Relaxed structures: P63/mmc Pt2B(10-10) on Cm ScAl3N4(010) [wurtzite (11-20)]

2 cells of Pt2B(10-10) on 1 of ScAl3N4(010), with [1-210] along [001]; the film is strained by −2.1% and −4.3% in the plane and +5.3% along its normal. The learned potential PET-MAD placed the film on the substrate, for up to three pairs of terminations. DFT then relaxed up to 6 Å on each side of the interface, with the rest of the substrate held and the rest of the film rigid, and the same atoms of each slab alone.

The strained slab of P63/mmc Pt2B(10-10) alone (20 B and 40 Pt atoms), relaxed in r2SCAN+rVV10:
60
Lattice="5.592 0 0 0.0003 10.1111 0 0 0 25.6" pbc="T T F"
Pt 2.202 4.248 7.105
Pt 4.997 4.248 7.105
Pt 2.201 7.051 7.116
Pt 4.997 7.051 7.116
B 2.2 0.596 7.299
B 4.996 0.596 7.299
Pt 0.802 1.982 7.859
Pt 3.598 1.982 7.854
B 0.803 5.646 7.872
B 3.599 5.646 7.872
Pt 0.803 9.322 7.855
Pt 3.599 9.322 7.86
B 0.802 0.6 9.68
B 3.598 0.599 9.68
Pt 0.803 4.289 9.657
Pt 3.599 4.288 9.658
Pt 0.803 7.022 9.663
Pt 3.599 7.021 9.662
Pt 2.201 1.953 10.628
Pt 4.996 1.953 10.628
B 2.201 5.652 10.615
B 4.997 5.652 10.615
Pt 2.199 9.358 10.627
Pt 4.996 9.358 10.627
B 2.2 0.6 12.341
B 4.996 0.6 12.341
Pt 2.2 4.287 12.297
Pt 4.996 4.287 12.297
Pt 2.2 7.021 12.293
Pt 4.996 7.021 12.293
Pt 0.802 1.966 13.316
Pt 3.598 1.966 13.316
B 0.802 5.655 13.271
B 3.598 5.655 13.271
Pt 0.802 9.343 13.316
Pt 3.598 9.343 13.316
B 0.803 0.598 15.008
B 3.599 0.598 15.008
Pt 0.8 4.3 14.973
Pt 3.596 4.3 14.973
Pt 0.799 7.012 14.969
Pt 3.595 7.012 14.969
Pt 2.199 1.965 15.934
Pt 4.995 1.965 15.934
Pt 2.2 9.347 15.938
Pt 4.996 9.347 15.938
B 2.197 5.653 15.95
B 4.993 5.653 15.95
Pt 2.201 4.252 17.743
Pt 4.997 4.252 17.743
Pt 2.2 7.052 17.736
Pt 4.995 7.052 17.736
B 2.205 0.595 17.779
B 5.001 0.595 17.779
B 0.803 5.653 18.226
B 3.599 5.653 18.226
Pt 0.805 1.988 18.498
Pt 3.601 1.988 18.498
Pt 0.808 9.315 18.501
Pt 3.604 9.315 18.501
